Relaxed point defects in ScVO4 (I41/a)

Each is one defect in a periodic cell, named by the atoms that it adds and removes. Nearby atoms may have rearranged, and its site needn't be the most stable one. Unless it was free, the lattice is the bulk crystal's, which may come from another functional.

Ge in place of one V atom (GeO64Sc16V15, charge -1), loosely relaxed in r2SCAN:
96
Lattice="-9.7023 0 0 0 -9.7023 0 -4.8512 -4.8512 10.6206" pbc="T T T"
O -6.034 -6.859 0.436
O -1.184 -6.853 0.441
O -3.735 -5.284 0.45
O -8.513 -0.425 0.442
O -3.663 -0.418 0.434
O -8.588 -5.29 0.479
O -5.963 -1.993 0.451
O -1.112 -1.988 0.481
Sc -9.699 -8.492 1.319
Sc -4.847 -8.492 1.327
V -7.3 -6.084 1.331
V -2.442 -6.04 1.32
Sc -9.699 -3.64 1.326
Sc -4.849 -3.64 1.336
V -7.256 -1.238 1.321
V -2.4 -1.196 1.333
O -6.48 -9.676 2.218
O -1.645 -9.605 2.202
O -8.055 -7.376 2.204
O -3.219 -7.305 2.216
O -6.488 -4.827 2.211
O -1.65 -4.753 2.172
O -8.049 -2.526 2.172
O -3.214 -2.452 2.213
O -8.925 -9.687 3.091
O -4.058 -9.629 3.103
O -5.644 -7.354 3.102
O -10.478 -7.296 3.092
O -8.926 -4.843 3.129
O -4.058 -4.78 3.095
O -5.646 -2.501 3.095
O -10.48 -2.437 3.128
V -9.698 -10.896 4.05
V -4.855 -10.913 3.956
Sc -7.301 -8.529 4.016
Sc -2.402 -8.453 4.016
V -4.851 -6.071 3.955
Sc -7.277 -3.671 3.984
Sc -2.43 -3.608 3.983
V -9.71 -6.086 4.051
O -8.42 -11.774 4.853
O -3.599 -11.686 4.857
O -11.007 -10.089 4.872
O -6.119 -10.148 4.853
O -8.399 -6.888 4.874
O -3.584 -6.832 4.853
O -6.105 -5.293 4.855
O -10.987 -5.204 4.852
O -8.458 -9.368 5.713
O -10.946 -7.61 5.715
O -10.972 -2.8 5.749
O -3.605 -9.264 5.77
O -6.098 -7.714 5.769
O -8.435 -4.474 5.751
O -3.572 -4.406 5.757
O -6.133 -2.872 5.757
Sc -7.308 -10.917 6.614
Ge -9.701 -8.49 6.638
Sc -12.097 -6.064 6.614
V -9.704 -3.638 6.6
V -4.851 -3.637 6.636
Sc -12.126 -10.882 6.66
V -4.851 -8.488 6.674
Sc -7.274 -6.095 6.66
O -8.927 -12.093 7.503
O -4.084 -12.061 7.517
O -5.687 -9.76 7.521
O -4.014 -7.219 7.523
O -10.478 -4.886 7.503
O -5.616 -4.917 7.516
O -10.58 -9.733 7.562
O -8.821 -7.247 7.563
O -11.358 -12.073 8.421
O -6.505 -12.086 8.42
O -12.986 -9.771 8.42
O -8.099 -9.793 8.403
O -11.302 -7.185 8.403
O -6.416 -7.206 8.42
O -12.896 -4.891 8.419
O -8.042 -4.904 8.42
V -12.106 -8.495 9.225
V -7.297 -8.482 9.224
V -12.121 -13.339 9.319
V -7.279 -13.342 9.319
Sc -9.739 -10.892 9.259
Sc -4.881 -10.915 9.288
Sc -9.662 -6.086 9.256
Sc -4.817 -6.06 9.289
O -6.052 -9.265 10.144
O -13.351 -7.713 10.145
O -10.837 -14.134 10.172
O -5.988 -14.135 10.18
O -13.412 -12.546 10.18
O -8.563 -12.547 10.172
O -10.896 -9.267 10.184
O -8.506 -7.711 10.185

Ge in place of one V atom (GeO64Sc16V15, charge +1), loosely relaxed in r2SCAN:
96
Lattice="-9.7023 0 0 0 -9.7023 0 -4.8512 -4.8512 10.6206" pbc="T T T"
O -8.494 -0.469 0.444
O -3.652 -0.394 0.427
O -1.16 -6.905 0.474
O -6.031 -6.822 0.468
O -8.583 -5.306 0.468
O -3.724 -5.255 0.473
O -5.956 -1.979 0.483
O -1.099 -2.021 0.464
Sc -9.677 -8.547 1.339
Sc -4.856 -8.498 1.336
V -2.438 -6.085 1.316
Sc -9.689 -3.661 1.318
Sc -4.843 -3.632 1.323
V -2.406 -1.246 1.299
V -7.317 -6.084 1.356
V -7.259 -1.262 1.355
O -6.481 -9.659 2.213
O -1.643 -9.676 2.182
O -3.22 -7.326 2.233
O -1.614 -4.874 2.245
O -6.498 -4.794 2.157
O -8.06 -2.551 2.198
O -3.212 -2.493 2.212
O -8.098 -7.348 2.287
O -8.902 -9.739 3.075
O -4.071 -9.674 3.066
O -5.633 -7.368 3.117
O -8.9 -4.865 3.127
O -4.074 -4.804 3.114
O -10.487 -2.523 3.093
O -5.651 -2.518 3.098
O -10.521 -7.439 3.187
V -9.708 -10.967 3.997
V -4.861 -10.943 3.954
Sc -7.252 -8.581 3.956
Sc -2.502 -8.561 3.95
V -9.725 -6.126 3.967
V -4.827 -6.1 3.989
Sc -7.273 -3.685 3.987
Sc -2.439 -3.654 3.963
O -11.022 -10.165 4.795
O -6.125 -10.191 4.839
O -8.465 -11.828 4.874
O -3.603 -11.735 4.855
O -3.558 -6.862 4.877
O -10.949 -5.438 4.928
O -6.126 -5.329 4.856
O -8.598 -7.044 5.018
O -8.382 -9.453 5.679
O -3.686 -9.307 5.714
O -3.561 -4.424 5.744
O -10.989 -2.874 5.703
O -6.108 -7.721 5.804
O -8.411 -4.489 5.771
O -6.124 -2.899 5.78
O -11.106 -7.9 6.017
Ge -9.307 -8.208 6.435
Sc -7.283 -10.959 6.643
Sc -12.201 -10.902 6.562
V -9.665 -3.582 6.582
V -4.819 -3.635 6.639
V -4.864 -8.501 6.697
Sc -12.142 -5.981 6.742
Sc -7.172 -5.971 6.711
O -10.915 -9.019 7.073
O -8.952 -11.999 7.509
O -4.066 -12.049 7.515
O -5.72 -9.762 7.541
O -5.563 -4.914 7.538
O -10.462 -4.769 7.527
O -3.967 -7.249 7.555
O -8.775 -7.053 7.602
O -12.971 -9.753 8.337
O -8.256 -9.659 8.349
O -11.33 -11.885 8.395
O -6.387 -7.221 8.442
O -12.9 -4.804 8.402
O -7.993 -4.797 8.446
O -6.498 -12.055 8.461
O -11.336 -6.958 8.497
V -12.111 -8.417 9.113
V -7.303 -8.468 9.247
V -12.078 -13.233 9.253
Sc -4.839 -10.891 9.297
Sc -4.774 -6.076 9.324
Sc -9.661 -5.998 9.303
V -7.215 -13.313 9.396
Sc -9.642 -10.966 9.391
O -10.84 -9.234 9.941
O -10.831 -14.046 10.139
O -5.916 -14.152 10.191
O -13.349 -12.539 10.192
O -6.099 -9.321 10.162
O -13.338 -7.767 10.152
O -8.477 -7.662 10.21
O -8.522 -12.514 10.255

Ge in place of one V atom (GeO64Sc16V15, atomic moments summing to 0.9 μB), loosely relaxed in r2SCAN:
96
Lattice="-9.7023 0 0 0 -9.7023 0 -4.8512 -4.8512 10.6206" pbc="T T T"
O -6.036 -6.862 0.432
O -1.185 -6.852 0.441
O -3.732 -5.284 0.448
O -5.966 -1.995 0.447
O -8.512 -0.425 0.441
O -3.662 -0.417 0.432
O -8.585 -5.29 0.475
O -1.114 -1.988 0.477
Sc -9.699 -8.492 1.317
Sc -4.848 -8.492 1.324
V -7.3 -6.084 1.329
V -2.441 -6.04 1.321
Sc -9.699 -3.641 1.324
Sc -4.848 -3.641 1.333
V -7.257 -1.239 1.321
V -2.401 -1.197 1.331
O -6.48 -9.679 2.221
O -1.645 -9.609 2.207
O -8.056 -7.374 2.207
O -3.22 -7.303 2.221
O -6.488 -4.831 2.214
O -1.651 -4.756 2.18
O -8.05 -2.524 2.178
O -3.214 -2.451 2.215
O -8.925 -9.686 3.09
O -4.062 -9.629 3.102
O -5.642 -7.355 3.101
O -10.481 -7.296 3.093
O -8.927 -4.842 3.127
O -4.062 -4.78 3.095
O -5.642 -2.502 3.094
O -10.48 -2.439 3.127
V -9.699 -10.897 4.04
V -4.856 -10.913 3.954
Sc -7.292 -8.528 3.997
Sc -2.413 -8.454 3.997
V -9.709 -6.084 4.042
V -4.851 -6.071 3.954
Sc -7.274 -3.67 3.973
Sc -2.434 -3.609 3.973
O -8.426 -11.767 4.867
O -3.598 -11.683 4.863
O -6.12 -10.151 4.86
O -11 -10.089 4.882
O -8.406 -6.89 4.882
O -3.584 -6.829 4.859
O -6.107 -5.297 4.861
O -10.981 -5.213 4.868
O -8.458 -9.361 5.709
O -10.946 -7.618 5.71
O -8.431 -4.468 5.741
O -10.976 -2.808 5.741
O -3.603 -9.259 5.764
O -6.099 -7.718 5.763
O -3.572 -4.403 5.751
O -6.132 -2.874 5.751
Sc -7.299 -10.923 6.622
Ge -9.7 -8.488 6.644
Sc -12.105 -6.056 6.622
V -9.704 -3.637 6.598
V -4.851 -3.637 6.636
Sc -12.135 -10.889 6.66
V -4.851 -8.487 6.675
Sc -7.267 -6.088 6.66
O -8.932 -12.093 7.506
O -4.088 -12.061 7.519
O -5.679 -9.761 7.526
O -4.021 -7.216 7.527
O -10.473 -4.885 7.505
O -5.612 -4.916 7.519
O -10.577 -9.735 7.565
O -8.825 -7.242 7.564
O -11.361 -12.072 8.416
O -6.508 -12.084 8.415
O -12.981 -9.764 8.409
O -8.101 -9.786 8.395
O -11.299 -7.191 8.395
O -6.419 -7.211 8.41
O -12.893 -4.89 8.414
O -8.039 -4.903 8.415
V -12.106 -8.494 9.232
V -7.295 -8.483 9.232
V -12.12 -13.337 9.321
V -7.279 -13.342 9.321
Sc -9.737 -10.899 9.275
Sc -4.879 -10.918 9.298
Sc -9.662 -6.078 9.273
Sc -4.818 -6.057 9.299
O -6.051 -9.267 10.148
O -13.351 -7.712 10.147
O -10.837 -14.133 10.173
O -5.989 -14.133 10.181
O -13.412 -12.549 10.18
O -8.563 -12.548 10.173
O -10.896 -9.27 10.184
O -8.505 -7.71 10.185
